Relaxed surfaces of CrPO4 (Cmcm)

Miller indices refer to the conventional cell with roughly a = 5.2 Å, b = 7.8 Å, c = 6.1 Å. A slab's termination, or an adsorbate's site, needn't be the most stable one. Unless it was free, the lattice is the bulk crystal's, which may come from another functional.

A (112) slab (6 Cr, 24 O and 6 P atoms), relaxed in r2SCAN:
36
Lattice="4.6797 0 0 -1.0652 10.5771 0 0 0 22.6097" pbc="T T F"
O 3.639 8.765 7.358
O 2.933 0.052 7.979
O 3.371 2.909 8.313
P 3.193 9.918 8.275
O -0.445 5.332 8.404
O 0.531 0.473 8.614
Cr 2.052 1.597 8.803
Cr 3.576 7.166 8.841
P 4.103 3.978 9.149
O 0.859 3.365 9.485
O 2.949 8.962 9.536
O 1.983 6.431 9.556
O 3.375 4.233 10.463
O -0.133 7.181 10.569
O 2.383 1.608 10.792
P 1.341 6.719 10.908
O 0.505 9.867 10.877
Cr 1.807 3.523 11.305
Cr 3.615 8.812 11.305
P 2.274 0.327 11.702
O 2.044 7.757 11.733
O 1.232 5.439 11.818
O 2.682 10.443 12.041
O 0.24 2.814 12.146
O 1.631 0.615 13.054
O 2.756 3.681 13.125
O -0.4 8.662 13.073
P 4.191 3.069 13.461
Cr 1.563 5.45 13.806
Cr -1.027 10.458 13.769
O 3.084 6.573 13.996
O 4.06 1.715 14.206
O 0.244 4.138 14.296
P -0.644 7.706 14.335
O 0.682 6.995 14.63
O 3.59 8.859 15.251

A (112) slab with H added as an adsorbate (12 Cr, 1 H, 48 O and 12 P atoms, net moment 1 μB), relaxed in r2SCAN with the first 46 atoms held:
73
Lattice="9.3594 0 0 -1.0652 10.5771 0 0 0 22.6097" pbc="T T F"
O 3.639 8.765 6.108
O 8.319 8.765 6.108
O 2.933 0.052 6.729
O 7.612 0.052 6.729
P 3.193 9.918 7.025
P 7.873 9.918 7.025
O 3.371 2.909 7.063
O 8.05 2.909 7.063
O -0.445 5.332 7.154
O 4.234 5.332 7.154
O 0.531 0.473 7.364
O 5.21 0.473 7.364
Cr 2.052 1.597 7.553
Cr 6.731 1.597 7.553
Cr 3.576 7.166 7.591
Cr 8.256 7.166 7.591
P 4.103 3.978 7.899
P 8.783 3.978 7.899
O 0.859 3.365 8.235
O 5.539 3.365 8.235
O 1.983 6.431 8.306
O 6.663 6.431 8.306
O 2.949 8.962 8.286
O 7.629 8.962 8.286
O 3.375 4.233 9.213
O 8.054 4.233 9.213
O -0.133 7.181 9.319
O 4.547 7.181 9.319
O 2.383 1.608 9.542
O 7.062 1.608 9.542
O 0.505 9.867 9.627
O 5.185 9.867 9.627
P 1.341 6.719 9.658
P 6.02 6.719 9.658
Cr 1.807 3.523 10.055
Cr 6.487 3.523 10.055
Cr 3.615 8.812 10.055
Cr 8.294 8.812 10.055
P 2.274 0.327 10.452
P 6.954 0.327 10.452
O 2.044 7.757 10.483
O 6.724 7.757 10.483
O 1.232 5.439 10.568
O 5.911 5.439 10.568
O 2.682 10.443 10.791
O 7.362 10.443 10.791
O 0.223 2.842 10.914
O 4.947 2.784 10.927
O 6.318 0.614 11.8
O 1.637 0.675 11.783
O 2.761 3.561 11.864
O 7.425 3.738 11.893
O 4.216 8.626 11.868
O -0.416 8.719 11.955
P 4.219 3.012 12.238
P 8.842 3.131 12.211
Cr 9.321 0.058 12.482
Cr 3.658 10.452 12.523
Cr 1.774 5.18 12.576
Cr 6.176 5.475 12.691
O 4.092 1.676 13.002
O 8.685 1.786 12.975
O 7.669 6.727 12.969
O 2.679 6.832 12.995
O 4.839 4.121 13.093
O 0.248 4.151 13.075
P 3.866 7.776 13.177
P 8.291 8.058 13.232
O 5.097 6.967 13.527
O 7.482 9.273 13.733
O 3.461 9.026 14.016
O 0.107 7.704 14.227
H 0.84 8.33 14.29

A (112) slab (12 Cr, 48 O and 12 P atoms), relaxed in r2SCAN with the first 46 atoms held:
72
Lattice="9.3594 0 0 -1.0652 10.5771 0 0 0 22.6097" pbc="T T F"
O 3.639 8.765 6.108
O 8.319 8.765 6.108
O 2.933 0.052 6.729
O 7.612 0.052 6.729
P 3.193 9.918 7.025
P 7.873 9.918 7.025
O 3.371 2.909 7.063
O 8.05 2.909 7.063
O -0.445 5.332 7.154
O 4.234 5.332 7.154
O 0.531 0.473 7.364
O 5.21 0.473 7.364
Cr 2.052 1.597 7.553
Cr 6.731 1.597 7.553
Cr 3.576 7.166 7.591
Cr 8.256 7.166 7.591
P 4.103 3.978 7.899
P 8.783 3.978 7.899
O 0.859 3.365 8.235
O 5.539 3.365 8.235
O 1.983 6.431 8.306
O 6.663 6.431 8.306
O 2.949 8.962 8.286
O 7.629 8.962 8.286
O 3.375 4.233 9.213
O 8.054 4.233 9.213
O -0.133 7.181 9.319
O 4.547 7.181 9.319
O 2.383 1.608 9.542
O 7.062 1.608 9.542
O 0.505 9.867 9.627
O 5.185 9.867 9.627
P 1.341 6.719 9.658
P 6.02 6.719 9.658
Cr 1.807 3.523 10.055
Cr 6.487 3.523 10.055
Cr 3.615 8.812 10.055
Cr 8.294 8.812 10.055
P 2.274 0.327 10.452
P 6.954 0.327 10.452
O 2.044 7.757 10.483
O 6.724 7.757 10.483
O 1.232 5.439 10.568
O 5.911 5.439 10.568
O 2.682 10.443 10.791
O 7.362 10.443 10.791
O 0.239 2.816 10.896
O 4.919 2.813 10.896
O 1.629 0.617 11.802
O 6.311 0.615 11.804
O -0.402 8.664 11.825
O 4.28 8.66 11.823
O 2.756 3.683 11.874
O 7.434 3.681 11.876
P 4.19 3.068 12.21
P 8.87 3.071 12.211
Cr -1.029 10.461 12.518
Cr 3.654 10.455 12.52
Cr 6.242 5.447 12.556
Cr 1.56 5.454 12.557
O 7.764 6.57 12.737
O 3.082 6.576 12.751
O 4.058 1.714 12.955
O 8.74 1.718 12.956
O 0.243 4.14 13.046
O 4.923 4.137 13.046
P -0.65 7.705 13.084
P 4.038 7.706 13.087
O 0.677 6.997 13.381
O 5.363 6.993 13.381
O 3.598 8.863 14.002
O 8.253 8.854 14

A (101) slab (12 Cr, 48 O and 12 P atoms), relaxed in r2SCAN+U:
72
Lattice="7.7904 0 0 0 8.0311 0 0 0 26.1582" pbc="T T F"
O 2.668 5.607 6.941
O 1.597 1.711 7.104
O 0.061 3.786 7.349
O 3.986 7.837 7.349
P 3.097 6.807 7.839
Cr 1.036 5.329 7.916
P 0.979 2.706 7.967
O 1.608 7.204 8.334
O 1.916 3.789 8.742
O 3.646 6.007 9.149
O 5.906 0.333 9.24
O 0.231 1.957 9.172
Cr 3.821 3.978 9.217
O 7.431 6.023 9.19
Cr 7.769 8.015 9.211
O 4.044 2.082 9.26
O 5.71 4.245 9.259
P 5.018 1.247 10.084
P 6.516 5.178 10.13
O 5.848 2.152 10.979
O 5.74 6.159 10.965
O 0.178 0.316 11.127
O 4.131 0.34 11.063
Cr 7.733 2.35 11.103
O 3.604 4.352 11.122
O 7.47 4.356 11.083
Cr 3.847 6.391 11.068
O 1.865 2.573 11.24
O 1.912 6.598 11.179
P 2.672 3.513 12.088
P 1.126 7.512 12.084
O 1.942 0.459 12.882
O 1.876 4.505 12.893
O 3.613 2.689 13.04
O 0.199 6.692 13.048
Cr 3.859 0.673 13.054
O 7.508 2.664 13.118
Cr 7.754 4.681 13.104
O 4.094 6.693 13.11
O 5.771 0.849 13.265
O 5.837 4.895 13.277
P 6.567 1.841 14.071
P 5.021 5.873 14.075
O 5.76 2.78 14.919
O 7.5 1.001 15.036
O 4.073 5.037 15.032
O 5.807 6.786 14.98
O 3.575 0.998 15.076
Cr 3.838 3.003 15.056
O 0.236 5.013 15.096
Cr 7.742 6.994 15.09
O 1.953 3.202 15.18
O 1.845 7.226 15.193
P 2.62 0.176 16.028
P 1.123 4.106 16.074
O 1.815 1.109 16.899
Cr 7.716 1.375 16.942
O 0.149 3.271 16.899
O 2.011 5.021 16.918
Cr 3.874 5.37 16.947
O 4.127 3.397 16.987
O 3.536 7.361 16.968
O 7.541 7.377 17.01
O 5.811 1.564 17.416
O 5.503 6.181 17.825
Cr 4.931 0.025 18.242
P 4.874 2.647 18.191
P 6.992 6.577 18.32
O 3.956 1.568 18.81
O 0.091 5.548 18.81
O 5.493 3.641 19.054
O 6.564 7.778 19.217
